Relaxed structures from a DFT study of interstitial H at the inversion domain boundary of the type IDB* on (10-10) in AlN (P63mc)

They can include metastable forms and reference structures, such as a clean host or a free molecule. Learned potentials proposed many of the starting structures, and made any amorphous part.

A guest at one site (Al168HN168, charge +1), relaxed in r2SCAN:
337
Lattice="9.3213 0 0 0 9.9579 0 0 0 37.7299" pbc="T T T"
Al 6.202 9.911 0.849
N 3.095 3.037 0.867
N 6.195 3.037 0.857
N 9.31 3.032 0.866
Al 3.099 4.937 0.852
Al 6.201 4.937 0.851
Al 9.31 4.934 0.851
N 3.098 8.013 0.865
N 6.205 8.012 0.864
N 9.313 8.012 0.866
Al 3.099 9.913 0.852
Al 9.313 9.911 0.852
Al 1.547 2.445 1.74
Al 4.648 2.442 1.746
Al 7.743 2.441 1.722
Al 1.546 7.42 1.745
Al 7.758 7.418 1.744
N 1.545 0.547 1.765
N 4.651 0.544 1.762
N 7.757 0.543 1.76
N 1.542 5.519 1.762
N 4.65 5.523 1.764
N 7.758 5.519 1.762
Al 4.652 7.423 1.751
N 7.739 3.032 3.535
Al 4.649 4.938 3.549
Al 7.753 4.942 3.547
Al 1.544 4.95 3.544
Al 1.56 9.894 3.54
Al 4.652 9.909 3.546
Al 7.741 9.888 3.535
N 1.524 3.031 3.575
N 4.643 3.035 3.554
N 1.55 8.002 3.554
N 4.653 8.011 3.557
N 7.756 8.001 3.551
Al 9.262 2.346 4.3
N 6.207 0.545 4.447
N 9.309 0.505 4.443
Al 3.104 2.432 4.439
Al 6.193 2.438 4.429
Al 3.104 7.418 4.445
Al 6.204 7.422 4.445
Al 9.313 7.432 4.434
N 3.098 0.541 4.454
N 3.095 5.518 4.457
N 6.204 5.524 4.454
N 9.309 5.527 4.462
H 0.865 3.427 5.603
N 3.101 3.047 6.245
N 0.095 3.081 6.199
N 6.234 3.055 6.227
Al 6.201 4.947 6.249
N 3.113 8.022 6.243
N 6.216 8.034 6.245
N 9.319 8.007 6.249
Al 6.218 9.924 6.246
Al 3.109 4.95 6.261
Al 9.292 5.097 6.283
Al 0.01 9.895 6.253
Al 3.122 9.906 6.252
N 1.561 0.521 7.132
N 4.669 0.553 7.114
N 7.791 0.577 7.095
Al 4.676 2.47 7.115
Al 7.754 2.475 7.111
N 1.553 5.532 7.129
N 4.658 5.521 7.124
N 7.741 5.527 7.139
Al 4.665 7.445 7.122
Al 1.567 7.46 7.131
Al 7.753 7.458 7.133
Al 1.639 2.402 7.196
Al 1.563 0.61 9.037
Al 4.672 0.647 9.006
Al 7.784 0.652 9.001
N 1.57 2.544 9.023
N 4.674 2.571 8.987
N 7.795 2.584 8.967
Al 1.563 5.636 9.022
Al 4.668 5.625 9.013
Al 7.77 5.633 9.029
N 4.671 7.545 8.994
N 1.563 7.556 9.001
N 7.775 7.551 8.999
N 0 0.058 9.874
N 3.126 0.055 9.876
N 6.23 0.069 9.859
Al 3.128 3.15 9.883
Al 0.015 3.153 9.88
Al 6.227 3.153 9.865
N 0.009 5.041 9.871
N 3.114 5.038 9.871
N 6.22 5.04 9.874
Al 0.005 8.126 9.879
Al 3.123 8.124 9.877
Al 6.221 8.134 9.872
Al 0.006 0.658 11.684
Al 3.12 0.657 11.683
Al 6.226 0.658 11.675
N 0.008 2.555 11.661
N 3.121 2.554 11.665
N 6.228 2.555 11.651
Al 0.009 5.637 11.684
Al 3.116 5.636 11.683
Al 6.221 5.639 11.682
N 0.008 7.533 11.664
N 3.117 7.532 11.664
N 6.222 7.537 11.659
N 1.563 0.065 12.556
N 4.674 0.065 12.557
N 7.775 0.064 12.558
Al 1.564 3.142 12.569
Al 4.675 3.142 12.568
Al 7.776 3.144 12.568
N 1.562 5.042 12.559
N 4.67 5.042 12.559
N 7.775 5.044 12.558
Al 1.563 8.121 12.569
Al 4.67 8.122 12.57
Al 7.775 8.122 12.57
Al 1.561 0.652 14.364
Al 4.67 0.652 14.363
Al 7.775 0.653 14.364
N 1.561 2.551 14.351
N 4.67 2.552 14.351
N 7.775 2.552 14.351
Al 1.561 5.631 14.365
Al 4.668 5.631 14.365
Al 7.775 5.632 14.365
N 1.561 7.531 14.352
N 4.668 7.531 14.352
N 7.775 7.531 14.352
N 0.007 0.062 15.247
N 3.115 0.062 15.247
N 6.222 0.061 15.249
N 0.007 5.04 15.248
N 3.115 5.04 15.248
N 6.222 5.04 15.249
Al 0.007 3.141 15.258
Al 3.115 3.14 15.257
Al 6.222 3.141 15.259
Al 0.007 8.12 15.258
Al 3.115 8.12 15.258
Al 6.221 8.12 15.259
N 0.006 2.55 17.042
N 3.113 2.55 17.041
N 6.22 2.55 17.042
N 0.005 7.529 17.042
N 3.113 7.529 17.042
N 6.22 7.529 17.043
Al 0.006 0.65 17.051
Al 3.113 0.65 17.05
Al 6.22 0.65 17.051
Al 0.006 5.629 17.051
Al 3.113 5.629 17.051
Al 6.22 5.629 17.051
N 1.559 0.06 17.938
N 4.666 0.06 17.938
N 7.774 0.06 17.938
Al 1.559 3.139 17.945
Al 4.666 3.139 17.946
Al 7.773 3.139 17.946
N 1.559 5.039 17.938
N 4.666 5.039 17.939
N 7.773 5.039 17.939
Al 1.559 8.118 17.946
Al 4.666 8.118 17.946
Al 7.773 8.118 17.946
Al 1.558 0.649 19.738
Al 4.664 0.649 19.738
Al 7.772 0.649 19.738
N 1.557 2.549 19.732
N 4.664 2.549 19.733
N 7.771 2.549 19.733
Al 1.557 5.628 19.738
Al 4.664 5.628 19.738
Al 7.772 5.628 19.738
N 1.557 7.528 19.733
N 4.664 7.528 19.733
N 7.771 7.528 19.733
N 0.004 0.059 20.629
N 3.111 0.059 20.629
N 6.218 0.059 20.629
Al 0.004 3.139 20.632
Al 3.111 3.139 20.632
Al 6.218 3.139 20.632
N 0.004 5.038 20.629
N 3.111 5.038 20.629
N 6.218 5.038 20.629
Al 0.004 8.118 20.632
Al 3.11 8.118 20.632
Al 6.218 8.118 20.633
Al 0.002 0.648 22.427
Al 3.109 0.648 22.427
Al 6.216 0.648 22.427
N 0.002 2.549 22.423
N 3.109 2.549 22.423
N 6.216 2.549 22.423
Al 0.002 5.627 22.427
Al 3.109 5.627 22.427
Al 6.216 5.627 22.427
N 0.002 7.528 22.423
N 3.109 7.528 22.423
N 6.216 7.528 22.423
N 1.555 0.06 23.319
N 4.662 0.06 23.319
N 7.77 0.06 23.319
Al 1.555 3.142 23.315
Al 4.662 3.142 23.315
Al 7.769 3.142 23.315
N 1.555 5.039 23.319
N 4.662 5.039 23.319
N 7.77 5.039 23.319
Al 1.555 8.121 23.315
Al 4.662 8.121 23.315
Al 7.769 8.121 23.315
Al 1.554 0.653 25.119
Al 4.661 0.653 25.119
Al 7.768 0.653 25.119
N 1.553 2.543 25.11
N 4.66 2.543 25.11
N 7.767 2.543 25.11
Al 1.554 5.632 25.119
Al 4.661 5.632 25.119
Al 7.768 5.632 25.119
N 1.553 7.522 25.11
N 4.66 7.522 25.11
N 7.767 7.522 25.11
N 0 0.071 25.983
N 3.107 0.071 25.983
N 6.214 0.071 25.983
Al 0 3.129 25.977
Al 3.107 3.129 25.977
Al 6.214 3.129 25.977
N 0 5.05 25.983
N 3.107 5.05 25.983
N 6.214 5.05 25.983
Al 0 8.108 25.977
Al 3.107 8.108 25.977
Al 6.214 8.108 25.977
N 3.104 3.032 27.859
N 6.211 3.032 27.859
N 9.318 3.032 27.859
Al 3.104 4.953 27.861
Al 6.212 4.953 27.861
Al 9.319 4.953 27.861
N 3.104 8.011 27.859
N 6.211 8.011 27.859
N 9.318 8.011 27.859
Al 3.105 9.932 27.861
Al 6.212 9.932 27.861
Al 9.319 9.932 27.861
N 1.551 0.559 28.732
N 4.658 0.559 28.732
N 7.765 0.559 28.732
Al 1.55 2.449 28.718
Al 4.658 2.449 28.718
Al 7.765 2.449 28.718
N 1.551 5.538 28.732
N 4.658 5.538 28.732
N 7.765 5.538 28.732
Al 1.55 7.428 28.718
Al 4.658 7.428 28.718
Al 7.765 7.428 28.718
N 1.549 3.041 30.523
N 4.656 3.041 30.524
N 7.763 3.041 30.524
Al 1.549 4.938 30.522
Al 4.656 4.938 30.522
Al 7.763 4.938 30.522
N 1.549 8.02 30.524
N 4.656 8.02 30.524
N 7.763 8.02 30.524
Al 1.549 9.917 30.522
Al 4.656 9.917 30.522
Al 7.763 9.917 30.523
N 3.102 0.552 31.419
N 6.21 0.552 31.42
N 9.317 0.552 31.42
Al 3.102 2.453 31.41
Al 6.209 2.453 31.411
Al 9.316 2.453 31.411
N 3.102 5.531 31.419
N 6.21 5.531 31.42
N 9.317 5.531 31.42
Al 3.102 7.432 31.411
Al 6.209 7.432 31.411
Al 9.316 7.432 31.411
N 3.1 3.04 33.213
N 6.207 3.04 33.214
N 9.315 3.04 33.214
Al 3.1 4.94 33.205
Al 6.208 4.94 33.205
Al 9.315 4.94 33.205
N 3.1 8.019 33.214
N 6.208 8.019 33.214
N 9.315 8.019 33.214
Al 3.1 9.918 33.205
Al 6.208 9.918 33.205
Al 9.315 9.918 33.205
N 1.547 0.55 34.11
N 4.654 0.55 34.11
N 7.761 0.55 34.11
Al 1.547 2.45 34.099
Al 4.653 2.45 34.098
Al 7.761 2.45 34.099
N 1.547 5.529 34.11
N 4.654 5.529 34.11
N 7.761 5.529 34.11
Al 1.547 7.429 34.1
Al 4.654 7.429 34.099
Al 7.761 7.429 34.1
N 1.545 3.038 35.904
N 4.649 3.038 35.902
N 7.759 3.037 35.904
Al 1.545 4.938 35.893
Al 4.652 4.938 35.892
Al 7.759 4.938 35.893
N 1.546 8.016 35.905
N 4.652 8.017 35.904
N 7.76 8.016 35.905
Al 1.546 9.916 35.893
Al 4.652 9.916 35.892
Al 7.76 9.916 35.893
N 3.099 0.548 36.801
N 6.205 0.547 36.799
N 9.313 0.547 36.801
Al 3.098 2.447 36.787
Al 6.202 2.446 36.782
Al 9.313 2.446 36.785
N 3.098 5.526 36.802
N 6.205 5.527 36.8
N 9.313 5.525 36.801
Al 3.099 7.426 36.788
Al 6.205 7.426 36.787
Al 9.313 7.426 36.788

A guest at one site (Al168HN168, charge +1), relaxed in r2SCAN:
337
Lattice="9.3213 0 0 0 9.9579 0 0 0 37.7299" pbc="T T T"
Al -0.001 4.933 0.847
Al 3.108 4.933 0.847
Al 6.214 4.933 0.844
N 0.001 3.034 0.868
N 3.106 3.034 0.868
N 6.214 3.033 0.869
N -0.001 8.013 0.862
N 3.107 8.013 0.862
N 6.214 8.015 0.86
Al 0.001 9.913 0.853
Al 3.106 9.913 0.853
Al 6.214 9.915 0.852
Al 1.553 7.422 1.739
Al 4.663 7.423 1.741
Al 7.765 7.423 1.741
N 1.553 0.543 1.768
N 4.659 0.544 1.762
N 7.769 0.544 1.762
Al 1.553 2.441 1.752
Al 4.659 2.442 1.751
Al 7.77 2.442 1.751
N 1.553 5.521 1.755
N 4.663 5.523 1.754
N 7.765 5.523 1.754
Al 1.553 4.922 3.53
Al 4.67 4.925 3.528
Al 7.758 4.925 3.528
N 1.553 8.012 3.548
N 4.664 8.014 3.549
N 7.764 8.014 3.549
Al 1.553 9.911 3.549
Al 4.665 9.916 3.543
Al 7.763 9.916 3.543
N 1.553 3.024 3.566
N 4.655 3.026 3.564
N 7.773 3.026 3.564
Al 6.214 2.437 4.442
N 3.11 5.527 4.421
N 9.318 5.527 4.421
Al 3.111 7.415 4.406
Al 6.214 7.418 4.434
Al 9.318 7.415 4.406
N 0 0.531 4.473
N 3.107 0.531 4.473
N 6.214 0.542 4.454
Al 0.006 2.436 4.458
Al 3.101 2.436 4.458
N 6.214 5.515 4.454
N 6.214 3.027 6.25
Al 6.214 4.915 6.249
Al 3.202 4.98 6.188
Al 9.226 4.98 6.188
N 0 7.939 6.238
N 3.107 7.939 6.238
N 6.214 8.027 6.235
Al 3.162 9.823 6.228
Al 9.267 9.823 6.228
Al 6.214 9.915 6.247
N 3.114 3.084 6.253
N 9.314 3.084 6.253
H 1.553 1.283 6.658
N 1.553 0.362 7.099
N 4.653 0.523 7.119
N 7.775 0.523 7.119
Al 4.653 2.449 7.118
Al 7.776 2.449 7.118
N 4.685 5.523 7.129
N 7.744 5.523 7.129
Al 1.553 7.377 7.106
Al 4.684 7.429 7.12
Al 7.744 7.429 7.12
Al 1.553 3.269 7.248
N 1.553 5.319 7.155
Al 4.66 0.636 9.006
Al 7.768 0.636 9.006
Al 1.553 0.707 8.976
N 1.553 2.616 8.977
N 4.659 2.556 8.992
N 7.769 2.556 8.992
Al 4.667 5.624 9.016
Al 7.761 5.624 9.016
N 1.553 7.515 8.962
N 4.66 7.546 8.991
N 7.768 7.546 8.991
Al 1.553 5.629 9.074
N 0.02 0.071 9.847
N 3.086 0.071 9.847
N 6.214 0.055 9.867
Al 3.129 3.147 9.891
Al 6.214 3.141 9.865
Al 9.299 3.147 9.891
N 3.116 5.035 9.88
N 6.214 5.032 9.873
N 9.312 5.035 9.88
Al 0.003 8.134 9.854
Al 3.104 8.134 9.854
Al 6.214 8.125 9.87
N 0.003 7.538 11.645
N 3.104 7.538 11.645
Al 0.004 0.651 11.671
Al 3.103 0.651 11.671
Al 6.214 0.656 11.673
N 0.001 2.549 11.663
N 3.106 2.549 11.663
N 6.214 2.553 11.657
Al 3.112 5.641 11.688
Al 6.214 5.633 11.68
Al 9.316 5.641 11.688
N 6.214 7.53 11.656
N 4.658 0.062 12.548
N 7.77 0.062 12.548
N 1.553 0.062 12.553
Al 1.553 3.142 12.57
Al 4.663 3.139 12.569
Al 7.765 3.139 12.569
N 1.553 5.044 12.555
N 4.661 5.04 12.559
N 7.767 5.04 12.559
Al 1.553 8.122 12.562
Al 4.66 8.12 12.56
Al 7.768 8.12 12.56
N 4.661 2.549 14.349
N 7.767 2.549 14.349
N 1.553 2.551 14.35
N 1.553 7.529 14.344
N 4.659 7.529 14.344
N 7.769 7.529 14.344
Al 4.66 0.649 14.358
Al 7.769 0.649 14.358
Al 1.553 0.651 14.36
Al 1.553 5.63 14.364
Al 4.661 5.63 14.364
Al 7.767 5.63 14.364
N 0 0.06 15.243
N 3.107 0.06 15.243
N 6.214 0.059 15.241
N 0 5.038 15.245
N 3.107 5.038 15.245
N 6.214 5.038 15.246
Al -0.001 3.139 15.257
Al 3.107 3.139 15.257
Al 6.214 3.138 15.257
Al 0 8.118 15.254
Al 3.107 8.118 15.254
Al 6.214 8.118 15.252
Al 0 0.648 17.047
Al 3.107 0.648 17.047
Al 6.214 0.647 17.046
N 0 2.547 17.039
N 3.107 2.547 17.039
N 6.214 2.547 17.039
Al 0 5.627 17.049
Al 3.107 5.627 17.049
Al 6.214 5.627 17.05
N 0 7.527 17.037
N 3.107 7.527 17.037
N 6.214 7.527 17.036
N 1.553 0.058 17.934
N 4.661 0.058 17.934
N 7.767 0.058 17.934
Al 1.553 3.137 17.944
Al 4.661 3.137 17.944
Al 7.768 3.137 17.944
N 1.553 5.037 17.935
N 4.661 5.037 17.935
N 7.768 5.037 17.935
Al 1.553 8.116 17.942
Al 4.661 8.116 17.942
Al 7.768 8.116 17.942
Al 1.553 0.647 19.736
Al 4.661 0.647 19.735
Al 7.768 0.647 19.735
N 1.553 2.546 19.729
N 4.661 2.546 19.729
N 7.768 2.546 19.729
Al 1.553 5.626 19.737
Al 4.661 5.626 19.737
Al 7.768 5.626 19.737
N 1.553 7.526 19.728
N 4.661 7.526 19.728
N 7.768 7.526 19.728
N 0 0.057 20.625
N 3.107 0.057 20.625
N 6.214 0.057 20.625
Al 0 3.136 20.631
Al 3.107 3.136 20.631
Al 6.214 3.136 20.631
N 0 5.036 20.626
N 3.107 5.036 20.626
N 6.214 5.036 20.626
Al 0 8.116 20.63
Al 3.107 8.116 20.63
Al 6.214 8.115 20.63
Al 0 0.646 22.425
Al 3.107 0.646 22.425
Al 6.214 0.646 22.425
N 0 2.546 22.42
N 3.107 2.546 22.42
N 6.214 2.546 22.42
Al 0 5.625 22.425
Al 3.107 5.625 22.425
Al 6.214 5.625 22.425
N 0 7.525 22.419
N 3.107 7.525 22.419
N 6.214 7.525 22.419
N 1.553 0.058 23.316
N 4.661 0.058 23.316
N 7.768 0.058 23.316
Al 1.553 3.139 23.314
Al 4.661 3.139 23.314
Al 7.768 3.139 23.314
N 1.553 5.037 23.316
N 4.661 5.037 23.316
N 7.768 5.037 23.316
Al 1.553 8.118 23.313
Al 4.661 8.118 23.313
Al 7.768 8.118 23.313
Al 1.553 0.651 25.118
Al 4.661 0.651 25.118
Al 7.768 0.651 25.118
N 1.553 2.541 25.108
N 4.661 2.541 25.108
N 7.768 2.54 25.108
Al 1.553 5.63 25.118
Al 4.661 5.63 25.118
Al 7.768 5.63 25.118
N 1.553 7.52 25.107
N 4.661 7.52 25.107
N 7.768 7.52 25.107
N 0 0.068 25.981
N 3.107 0.068 25.981
N 6.214 0.068 25.981
Al 0 3.126 25.976
Al 3.107 3.126 25.976
Al 6.214 3.126 25.976
N 0 5.047 25.981
N 3.107 5.047 25.981
N 6.214 5.047 25.981
Al 0 8.106 25.975
Al 3.107 8.106 25.975
Al 6.214 8.106 25.975
N 0 3.03 27.857
N 3.107 3.03 27.857
N 6.214 3.03 27.857
Al 0 4.95 27.86
Al 3.107 4.95 27.86
Al 6.214 4.95 27.86
N 0 8.009 27.856
N 3.107 8.009 27.856
N 6.214 8.009 27.856
Al 0 9.929 27.86
Al 3.107 9.929 27.86
Al 6.214 9.929 27.86
N 1.553 0.557 28.73
N 4.661 0.557 28.73
N 7.768 0.557 28.73
Al 1.553 2.447 28.717
Al 4.661 2.447 28.717
Al 7.768 2.447 28.717
N 1.553 5.536 28.73
N 4.661 5.536 28.73
N 7.768 5.536 28.73
Al 1.553 7.426 28.717
Al 4.661 7.426 28.717
Al 7.768 7.426 28.717
N 1.553 3.039 30.522
N 4.661 3.039 30.522
N 7.768 3.039 30.522
Al 1.553 4.936 30.521
Al 4.661 4.936 30.521
Al 7.768 4.936 30.521
N 1.553 8.018 30.521
N 4.661 8.018 30.521
N 7.768 8.018 30.521
Al 1.553 9.915 30.522
Al 4.661 9.915 30.522
Al 7.768 9.915 30.522
N 0 0.55 31.418
N 3.107 0.55 31.418
N 6.214 0.55 31.418
Al 0 2.451 31.411
Al 3.107 2.451 31.411
Al 6.214 2.451 31.411
N 0 5.529 31.417
N 3.107 5.529 31.417
N 6.214 5.529 31.417
Al 0 7.43 31.41
Al 3.107 7.43 31.41
Al 6.214 7.43 31.41
N 0 3.039 33.213
N 3.107 3.039 33.213
N 6.214 3.039 33.213
Al 0 4.938 33.204
Al 3.107 4.938 33.204
Al 6.214 4.938 33.204
N 0 8.018 33.212
N 3.107 8.018 33.212
N 6.214 8.018 33.212
Al 0 9.917 33.205
Al 3.107 9.917 33.205
Al 6.214 9.917 33.206
N 1.553 0.549 34.109
N 4.66 0.549 34.109
N 7.768 0.549 34.109
Al 1.553 2.449 34.1
Al 4.661 2.449 34.1
Al 7.768 2.449 34.1
N 1.553 5.528 34.107
N 4.66 5.528 34.107
N 7.768 5.528 34.107
Al 1.553 7.428 34.098
Al 4.66 7.428 34.098
Al 7.768 7.428 34.098
N 1.553 3.037 35.904
N 4.66 3.037 35.905
N 7.768 3.037 35.905
Al 1.553 4.936 35.891
Al 4.66 4.936 35.89
Al 7.768 4.936 35.89
N 1.553 8.016 35.902
N 4.66 8.016 35.901
N 7.768 8.016 35.901
Al 1.553 9.916 35.893
Al 4.66 9.916 35.893
Al 7.768 9.916 35.893
N 0 0.547 36.802
N 3.106 0.547 36.802
N 6.214 0.547 36.801
Al 0 2.446 36.79
Al 3.107 2.446 36.79
Al 6.214 2.446 36.79
N 0 5.526 36.797
N 3.107 5.526 36.797
N 6.214 5.526 36.795
Al 0 7.425 36.785
Al 3.107 7.425 36.785
Al 6.214 7.426 36.784

A guest at one site (Al168HN168, charge +1), relaxed in r2SCAN:
337
Lattice="9.3213 0 0 0 9.9579 0 0 0 37.7299" pbc="T T T"
Al -0.001 9.911 0.847
Al 3.107 9.911 0.847
Al 6.214 9.911 0.846
N 0 3.032 0.863
N 3.107 3.032 0.863
N 6.214 3.033 0.864
Al 0 4.932 0.851
Al 3.107 4.932 0.851
Al 6.214 4.933 0.851
N 0 8.011 0.862
N 3.107 8.011 0.862
N 6.214 8.012 0.862
Al 1.553 2.441 1.743
Al 4.661 2.443 1.745
Al 7.767 2.443 1.745
Al 1.553 7.417 1.741
Al 4.661 7.419 1.743
Al 7.767 7.419 1.743
N 1.553 0.541 1.757
N 4.661 0.543 1.756
N 7.767 0.543 1.756
N 1.553 5.519 1.761
N 4.66 5.52 1.761
N 7.768 5.52 1.761
Al 1.553 4.927 3.542
Al 4.664 4.929 3.543
Al 7.764 4.929 3.543
Al 1.553 9.9 3.532
Al 4.668 9.908 3.532
Al 7.76 9.908 3.532
N 1.553 3.027 3.553
N 4.66 3.028 3.556
N 7.768 3.028 3.556
N 1.553 8.002 3.55
N 4.66 8.009 3.551
N 7.768 8.009 3.551
N 0.001 0.54 4.441
N 3.105 0.54 4.441
Al 0.001 2.438 4.427
Al 3.106 2.438 4.427
Al 6.214 2.437 4.436
Al 3.109 7.406 4.423
Al 6.214 7.414 4.433
Al 9.319 7.406 4.423
N 6.214 0.538 4.453
N 0 5.509 4.455
N 3.107 5.509 4.455
N 6.214 5.518 4.453
N 0.008 3.005 6.25
N 3.099 3.005 6.25
N 6.214 3.039 6.24
Al 3.12 4.912 6.242
Al 6.214 4.931 6.248
Al 9.308 4.912 6.242
N 0.007 8.013 6.234
N 3.1 8.013 6.234
N 6.214 8.016 6.237
Al 3.18 9.893 6.194
Al 6.214 9.904 6.247
Al 9.249 9.893 6.194
N 4.664 0.534 7.123
N 7.764 0.534 7.123
Al 4.67 2.456 7.115
Al 7.758 2.456 7.115
N 1.554 5.458 7.123
N 4.658 5.508 7.12
N 7.771 5.508 7.12
Al 1.554 7.349 7.065
Al 4.663 7.429 7.107
Al 7.765 7.429 7.107
N 1.554 0.452 7.155
Al 1.554 2.549 7.155
H 1.553 9.499 7.643
N 1.554 7.561 8.945
Al 4.665 0.646 9.009
Al 7.763 0.646 9.009
N 1.554 2.609 9.007
N 4.659 2.566 8.991
N 7.77 2.566 8.991
Al 1.554 5.625 9.011
Al 4.664 5.631 9.004
Al 7.764 5.631 9.004
N 4.659 7.552 8.982
N 7.769 7.552 8.982
Al 1.554 0.763 9.168
N 0.002 0.073 9.877
N 3.105 0.073 9.877
N 6.214 0.062 9.871
Al 3.133 3.178 9.883
Al 6.214 3.152 9.865
Al 9.296 3.178 9.883
N 6.214 5.042 9.867
N 3.109 5.056 9.871
N 9.32 5.056 9.871
Al 0.001 8.129 9.855
Al 3.106 8.129 9.855
Al 6.214 8.129 9.861
N 0.003 7.547 11.648
N 3.104 7.547 11.648
Al 3.118 0.665 11.699
Al 6.214 0.664 11.678
Al 9.31 0.665 11.699
N 0 2.562 11.659
N 3.108 2.562 11.659
N 6.214 2.562 11.657
Al 6.214 5.643 11.674
Al -0.001 5.651 11.68
Al 3.108 5.651 11.68
N 6.214 7.539 11.652
N 1.554 0.075 12.557
N 4.666 0.069 12.561
N 7.763 0.069 12.561
Al 1.554 3.154 12.569
Al 4.664 3.152 12.569
Al 7.765 3.152 12.569
N 1.554 5.053 12.554
N 4.66 5.052 12.555
N 7.768 5.052 12.555
Al 1.554 8.131 12.563
Al 4.662 8.126 12.562
Al 7.766 8.126 12.562
N 1.554 2.56 14.349
N 4.661 2.558 14.35
N 7.768 2.558 14.35
N 1.554 7.539 14.346
N 4.66 7.537 14.346
N 7.769 7.537 14.346
Al 1.554 0.661 14.367
Al 4.663 0.659 14.367
Al 7.766 0.659 14.367
Al 1.554 5.639 14.363
Al 4.661 5.639 14.362
Al 7.768 5.639 14.362
N 0 0.068 15.246
N 3.108 0.068 15.246
N 6.214 0.067 15.249
N 0 5.047 15.245
N 3.107 5.047 15.245
N 6.214 5.047 15.245
Al 0 3.148 15.258
Al 3.108 3.148 15.258
Al 6.214 3.148 15.258
Al 0 8.126 15.255
Al 3.108 8.126 15.255
Al 6.214 8.125 15.255
N 0 2.555 17.04
N 3.107 2.555 17.04
N 6.214 2.555 17.04
Al 0 5.635 17.05
Al 3.107 5.635 17.05
Al 6.214 5.635 17.05
N 0 7.534 17.038
N 3.107 7.534 17.038
N 6.214 7.534 17.038
Al 0 0.656 17.051
Al 3.107 0.656 17.051
Al 6.214 0.655 17.052
N 1.554 0.065 17.936
N 4.661 0.065 17.937
N 7.768 0.065 17.937
Al 1.554 3.144 17.945
Al 4.661 3.144 17.945
Al 7.768 3.144 17.945
N 1.554 5.044 17.935
N 4.661 5.044 17.936
N 7.768 5.044 17.936
Al 1.554 8.123 17.944
Al 4.661 8.123 17.944
Al 7.768 8.123 17.944
Al 1.554 0.653 19.738
Al 4.661 0.653 19.738
Al 7.768 0.653 19.738
N 1.554 2.553 19.73
N 4.661 2.553 19.73
N 7.768 2.553 19.73
Al 1.554 5.632 19.737
Al 4.661 5.632 19.737
Al 7.768 5.632 19.737
N 1.554 7.532 19.729
N 4.661 7.532 19.729
N 7.768 7.532 19.729
N 0 0.063 20.626
N 3.107 0.063 20.626
N 6.214 0.063 20.626
Al 0 3.142 20.632
Al 3.107 3.142 20.632
Al 6.214 3.142 20.632
N 0 5.042 20.626
N 3.107 5.042 20.626
N 6.214 5.042 20.626
Al 0 8.121 20.631
Al 3.107 8.121 20.631
Al 6.214 8.121 20.631
Al 0 0.65 22.426
Al 3.107 0.65 22.426
Al 6.214 0.65 22.426
N 0 2.551 22.42
N 3.107 2.551 22.42
N 6.214 2.551 22.421
Al 0 5.629 22.426
Al 3.107 5.629 22.426
Al 6.214 5.629 22.426
N 0 7.53 22.42
N 3.107 7.53 22.42
N 6.214 7.53 22.42
N 1.554 0.062 23.317
N 4.661 0.062 23.316
N 7.768 0.062 23.316
Al 1.554 3.144 23.315
Al 4.661 3.144 23.315
Al 7.768 3.144 23.315
N 1.554 5.041 23.316
N 4.661 5.041 23.316
N 7.768 5.041 23.316
Al 1.554 8.123 23.314
Al 4.661 8.123 23.314
Al 7.768 8.123 23.314
Al 1.554 0.654 25.119
Al 4.661 0.654 25.119
Al 7.768 0.654 25.119
N 1.554 2.544 25.108
N 4.661 2.544 25.108
N 7.768 2.544 25.108
Al 1.554 5.633 25.119
Al 4.661 5.633 25.119
Al 7.768 5.633 25.119
N 1.554 7.523 25.108
N 4.661 7.523 25.108
N 7.768 7.523 25.108
N 0 0.071 25.981
N 3.107 0.071 25.981
N 6.214 0.071 25.981
Al 0 3.13 25.976
Al 3.107 3.129 25.976
Al 6.214 3.129 25.976
N 0 5.05 25.981
N 3.107 5.05 25.981
N 6.214 5.05 25.981
Al 0 8.108 25.976
Al 3.107 8.108 25.976
Al 6.214 8.108 25.976
N 0 3.032 27.857
N 3.107 3.032 27.857
N 6.214 3.032 27.857
Al 0 4.952 27.86
Al 3.107 4.952 27.86
Al 6.214 4.952 27.86
N 0 8.011 27.856
N 3.107 8.011 27.856
N 6.214 8.011 27.856
Al 0 9.931 27.86
Al 3.107 9.931 27.86
Al 6.214 9.931 27.86
N 1.553 0.559 28.73
N 4.661 0.559 28.73
N 7.768 0.559 28.73
Al 1.553 2.448 28.717
Al 4.661 2.448 28.717
Al 7.768 2.448 28.717
N 1.553 5.538 28.73
N 4.661 5.538 28.73
N 7.768 5.538 28.73
Al 1.553 7.427 28.717
Al 4.661 7.427 28.717
Al 7.768 7.427 28.717
N 1.553 3.04 30.521
N 4.661 3.04 30.521
N 7.768 3.04 30.521
Al 1.553 4.937 30.522
Al 4.661 4.937 30.522
Al 7.768 4.937 30.522
N 1.553 8.019 30.521
N 4.661 8.019 30.521
N 7.768 8.019 30.521
Al 1.553 9.916 30.522
Al 4.661 9.916 30.522
Al 7.768 9.916 30.522
N 0 0.551 31.417
N 3.107 0.551 31.417
N 6.214 0.551 31.417
Al 0 2.452 31.41
Al 3.107 2.452 31.41
Al 6.214 2.452 31.41
N 0 5.53 31.417
N 3.107 5.53 31.417
N 6.214 5.53 31.417
Al 0 7.431 31.41
Al 3.107 7.431 31.41
Al 6.214 7.431 31.41
N 0 3.039 33.212
N 3.107 3.039 33.212
N 6.214 3.039 33.212
Al 0 4.938 33.205
Al 3.107 4.938 33.205
Al 6.214 4.938 33.205
N 0 8.018 33.211
N 3.107 8.018 33.211
N 6.214 8.018 33.211
Al 0 9.917 33.204
Al 3.107 9.917 33.204
Al 6.214 9.917 33.204
N 1.553 0.549 34.107
N 4.66 0.549 34.107
N 7.768 0.549 34.107
Al 1.553 2.449 34.099
Al 4.661 2.449 34.099
Al 7.768 2.449 34.099
N 1.553 5.528 34.108
N 4.66 5.528 34.108
N 7.768 5.528 34.108
Al 1.553 7.427 34.098
Al 4.661 7.427 34.098
Al 7.768 7.427 34.098
N 1.553 3.036 35.902
N 4.661 3.036 35.902
N 7.768 3.036 35.902
Al 1.553 4.936 35.892
Al 4.66 4.936 35.892
Al 7.768 4.936 35.892
N 1.553 8.015 35.902
N 4.661 8.015 35.901
N 7.768 8.015 35.901
Al 1.553 9.915 35.891
Al 4.66 9.915 35.89
Al 7.768 9.915 35.89
N 0 0.546 36.797
N 3.107 0.546 36.797
N 6.214 0.546 36.796
Al 0 2.445 36.786
Al 3.107 2.445 36.786
Al 6.214 2.446 36.787
N 0 5.524 36.799
N 3.107 5.524 36.799
N 6.214 5.525 36.799
Al 0 7.424 36.786
Al 3.107 7.424 36.786
Al 6.214 7.424 36.786
